Relaxed structures: Fm-3m TiN(100) on F-43m BAs(100)

5 cells of TiN(100) on 4 of BAs(100), with [031] along [011]; the film is strained by +1.0% and +1.0% in the plane and −0.2% along its normal. The learned potential PET-MAD placed the film on the substrate, for up to three pairs of terminations. DFT then relaxed up to 6 Å on each side of the interface, with the rest of the substrate held and the rest of the film rigid, and the same atoms of each slab alone.

The interface (40 As, 40 B, 30 N and 30 Ti atoms), relaxed in r2SCAN+rVV10:
140
Lattice="6.7606 0 0 0 6.7606 0 0 0 50.4" pbc="T T F"
B 3.373 3.38 7.372
B 3.384 0 7.6
As 0.004 2.063 8.271
As 0.002 4.701 8.273
As 3.384 1.738 8.454
As 3.382 5.024 8.453
B 1.58 1.749 9.606
B 5.19 1.747 9.608
B 1.578 5.013 9.608
B 5.188 5.011 9.61
As 1.65 0.001 10.739
As 5.112 0 10.74
As 1.713 3.381 10.847
As 5.05 3.379 10.848
B 3.38 0 11.931
B 0 0 11.978
B 0.001 3.38 12.003
B 3.381 3.38 12.025
As 0 1.69 13.174
As 3.38 1.69 13.174
As 0 5.07 13.174
As 3.38 5.07 13.174
B 1.69 1.69 14.37
B 5.07 1.69 14.37
B 1.69 5.07 14.37
B 5.07 5.07 14.37
As 1.69 0 15.565
As 5.07 0 15.565
As 1.69 3.38 15.565
As 5.07 3.38 15.565
B 0 0 16.76
B 3.38 0 16.76
B 0 3.38 16.76
B 3.38 3.38 16.76
As 0 1.69 17.955
As 3.38 1.69 17.955
As 0 5.07 17.955
As 3.38 5.07 17.955
B 1.69 1.69 19.15
B 5.07 1.69 19.15
B 1.69 5.07 19.15
B 5.07 5.07 19.15
As 1.69 0 20.345
As 5.07 0 20.345
As 1.69 3.38 20.345
As 5.07 3.38 20.345
B 0 0 21.54
B 3.38 0 21.54
B 0 3.38 21.54
B 3.38 3.38 21.54
As 0 1.69 22.735
As 3.38 1.69 22.735
As 0 5.07 22.735
As 3.38 5.07 22.735
B 1.69 1.69 23.931
B 5.07 1.69 23.931
B 1.69 5.07 23.931
B 5.07 5.07 23.931
As 1.69 0 25.126
As 5.07 0 25.126
As 1.69 3.38 25.126
As 5.07 3.38 25.126
B 0.005 0.013 26.314
B 3.38 0.004 26.321
B 3.381 3.375 26.321
B 6.755 3.365 26.314
As 0 5.07 27.449
As 3.38 1.689 27.537
As 3.38 5.07 27.493
As 0 1.689 27.559
B 1.66 5.067 28.644
B 5.1 5.072 28.643
B 1.723 1.714 28.783
B 5.037 1.664 28.783
As 5.183 3.425 29.88
As 1.632 3.47 29.929
As 1.575 6.714 29.879
As 5.129 6.669 29.929
B 3.675 4.209 31.129
B 3.079 5.927 31.131
N 3.977 3.734 32.522
Ti 1.847 4.284 32.532
Ti 4.908 5.851 32.532
N 2.777 6.401 32.523
Ti 0.643 0.388 32.572
N 5.408 1.073 32.588
N 1.346 2.302 32.587
Ti 6.111 2.987 32.572
N 6.758 5.068 32.563
Ti 3.378 1.687 32.686
N 0.682 0.33 34.615
N 3.377 1.687 34.637
N 6.072 3.044 34.615
Ti 4.024 3.758 34.639
N 2.002 4.383 34.628
N 4.753 5.752 34.627
Ti 2.73 6.377 34.639
Ti 5.411 1.018 34.679
Ti 1.344 2.356 34.678
Ti 6.758 5.067 34.667
Ti 0.675 0.342 36.729
Ti 3.377 1.687 36.712
Ti 6.08 3.032 36.729
Ti 2.011 4.386 36.741
Ti 4.743 5.748 36.741
N 5.401 1.011 36.776
N 1.354 2.363 36.776
N 4.052 3.726 36.753
N 6.758 5.067 36.768
N 2.702 6.409 36.753
N 0.675 0.335 38.838
N 3.379 1.687 38.838
N 6.083 3.039 38.838
N 2.027 4.391 38.838
N 4.731 5.744 38.838
Ti 5.404 1.011 38.866
Ti 1.348 2.363 38.866
Ti 4.052 3.716 38.866
Ti 6.757 5.068 38.866
Ti 2.7 6.42 38.866
Ti 0.673 0.333 40.94
Ti 3.377 1.685 40.94
Ti 6.081 3.038 40.94
Ti 2.025 4.39 40.94
Ti 4.729 5.742 40.94
N 5.407 1.01 40.959
N 1.35 2.362 40.959
N 4.055 3.714 40.959
N 6.759 5.066 40.959
N 2.702 6.418 40.959
Ti 5.407 1.009 42.93
Ti 1.351 2.361 42.93
Ti 4.055 3.713 42.93
Ti 6.759 5.065 42.93
Ti 2.703 6.417 42.93
N 0.676 0.336 43.102
N 3.381 1.688 43.102
N 6.085 3.04 43.102
N 2.029 4.392 43.102
N 4.733 5.744 43.102

The strained slab of Fm-3m TiN(100) alone (30 N and 30 Ti atoms), relaxed in r2SCAN+rVV10:
60
Lattice="6.7606 0 0 0 6.7606 0 0 0 24" pbc="T T F"
N 5.406 1.013 6.704
N 1.349 2.365 6.704
N 4.054 3.717 6.704
N 6.758 5.069 6.704
N 2.702 6.421 6.704
Ti 0.674 0.337 6.87
Ti 3.377 1.689 6.87
Ti 6.082 3.041 6.87
Ti 2.025 4.393 6.87
Ti 4.73 5.745 6.87
N 0.673 0.337 8.836
N 3.378 1.689 8.836
N 6.082 3.042 8.836
N 2.025 4.394 8.836
N 4.73 5.746 8.836
Ti 5.406 1.014 8.869
Ti 1.35 2.365 8.869
Ti 4.053 3.718 8.869
Ti 6.758 5.07 8.869
Ti 2.702 6.422 8.869
Ti 0.673 0.337 10.924
Ti 3.378 1.69 10.924
Ti 6.082 3.041 10.924
Ti 2.026 4.394 10.924
Ti 4.73 5.746 10.924
N 5.406 1.013 10.975
N 1.35 2.366 10.975
N 4.054 3.718 10.975
N 6.758 5.07 10.975
N 2.702 6.422 10.975
N 0.675 0.338 13.04
N 3.379 1.69 13.04
N 6.084 3.042 13.04
N 2.027 4.394 13.04
N 4.731 5.746 13.04
Ti 5.405 1.014 13.069
Ti 1.349 2.366 13.069
Ti 4.053 3.718 13.069
Ti 6.757 5.07 13.069
Ti 2.701 6.422 13.069
Ti 0.673 0.336 15.143
Ti 3.377 1.688 15.143
Ti 6.082 3.04 15.143
Ti 2.025 4.393 15.143
Ti 4.729 5.745 15.143
N 5.407 1.013 15.162
N 1.351 2.365 15.162
N 4.055 3.717 15.162
N 6.759 5.069 15.162
N 2.703 6.421 15.162
Ti 5.408 1.012 17.133
Ti 1.351 2.364 17.133
Ti 4.056 3.716 17.133
Ti 6.76 5.068 17.133
Ti 2.703 6.42 17.133
N 0.677 0.338 17.305
N 3.381 1.69 17.305
N 6.085 3.042 17.305
N 2.029 4.394 17.305
N 4.733 5.747 17.305

The interface (40 As, 40 B, 30 N and 30 Ti atoms), relaxed in r2SCAN+rVV10:
140
Lattice="6.7606 0 0 0 6.7606 0 0 0 50.4" pbc="T T F"
As 3.379 2.132 6.606
As 3.378 4.646 6.606
B 2.387 1.756 8.343
B 4.371 1.759 8.346
B 2.39 5.006 8.349
B 4.367 5.01 8.351
As 1.796 0.002 9.227
As 4.967 0.004 9.224
As 1.741 3.38 9.362
As 5.02 3.385 9.36
B 0 0.001 10.369
B 0 3.382 10.482
B 3.382 0.001 10.601
B 3.381 3.38 10.663
As 0.001 1.676 11.666
As 0.001 5.089 11.666
As 3.381 1.679 11.771
As 3.381 5.082 11.772
B 1.69 1.69 12.91
B 5.07 1.69 12.91
B 1.69 5.07 12.91
B 5.07 5.07 12.91
As 1.69 0 14.105
As 5.07 0 14.105
As 1.69 3.38 14.105
As 5.07 3.38 14.105
B 0 0 15.3
B 3.38 0 15.3
B 0 3.38 15.3
B 3.38 3.38 15.3
As 0 1.69 16.495
As 3.38 1.69 16.495
As 0 5.07 16.495
As 3.38 5.07 16.495
B 1.69 1.69 17.69
B 5.07 1.69 17.69
B 1.69 5.07 17.69
B 5.07 5.07 17.69
As 1.69 0 18.885
As 5.07 0 18.885
As 1.69 3.38 18.885
As 5.07 3.38 18.885
B 0 0 20.08
B 3.38 0 20.08
B 0 3.38 20.08
B 3.38 3.38 20.08
As 0 1.69 21.275
As 3.38 1.69 21.275
As 0 5.07 21.275
As 3.38 5.07 21.275
B 1.69 1.69 22.471
B 5.07 1.69 22.471
B 1.69 5.07 22.471
B 5.07 5.07 22.471
As 1.69 0 23.666
As 5.07 0 23.666
As 1.69 3.38 23.666
As 5.07 3.38 23.666
B 0 0 24.861
B 3.38 0 24.861
B 0 3.38 24.861
B 3.38 3.38 24.861
As 0 1.69 26.043
As 3.38 1.69 26.004
As 3.38 5.071 26.107
As 6.76 5.071 26.063
B 1.729 1.698 27.196
B 5.032 1.683 27.198
B 1.644 5.072 27.301
B 5.115 5.07 27.303
As 1.682 0.037 28.455
As 5.052 0.028 28.478
As 5.077 3.343 28.457
As 1.707 3.353 28.476
B 6.754 0.857 29.247
B 0.007 2.523 29.247
B 3.413 3.391 29.666
B 3.344 6.752 29.666
As 3.373 1.691 30.765
As 3.378 5.072 30.872
Ti 3.379 1.697 33.218
Ti 2.007 4.449 33.216
N 6.759 5.078 33.189
Ti 4.75 5.706 33.217
Ti 0.662 0.37 33.324
N 5.447 0.998 33.265
N 1.31 2.398 33.266
Ti 6.095 3.026 33.325
N 4.073 3.678 33.318
N 2.685 6.476 33.318
N 0.671 0.351 35.309
N 6.086 3.045 35.31
Ti 4.034 3.736 35.343
N 2.021 4.409 35.293
N 4.735 5.746 35.293
Ti 2.723 6.42 35.343
Ti 5.369 1.006 35.351
N 3.379 1.698 35.351
Ti 1.388 2.389 35.351
Ti 6.759 5.078 35.35
Ti 0.674 0.35 37.43
Ti 6.083 3.045 37.43
Ti 2.021 4.405 37.428
Ti 4.736 5.75 37.427
N 5.407 1.021 37.462
Ti 3.378 1.698 37.455
N 1.35 2.375 37.462
N 4.055 3.725 37.464
N 6.759 5.078 37.462
N 2.703 6.431 37.464
N 0.677 0.346 39.535
N 3.381 1.698 39.535
N 6.085 3.05 39.535
N 2.029 4.402 39.535
N 4.733 5.755 39.535
Ti 5.406 1.022 39.563
Ti 1.35 2.374 39.563
Ti 4.054 3.727 39.563
Ti 6.758 5.079 39.563
Ti 2.702 6.431 39.563
Ti 0.675 0.344 41.637
Ti 3.379 1.697 41.637
Ti 6.083 3.049 41.637
Ti 2.027 4.401 41.637
Ti 4.731 5.753 41.637
N 5.409 1.021 41.657
N 1.352 2.373 41.657
N 4.056 3.725 41.657
N 0 5.077 41.657
N 2.704 6.429 41.657
Ti 5.409 1.02 43.627
Ti 1.353 2.372 43.627
Ti 4.057 3.724 43.627
Ti 0.001 5.076 43.627
Ti 2.705 6.428 43.627
N 0.678 0.346 43.799
N 3.382 1.699 43.799
N 6.087 3.051 43.799
N 2.03 4.403 43.799
N 4.734 5.755 43.799
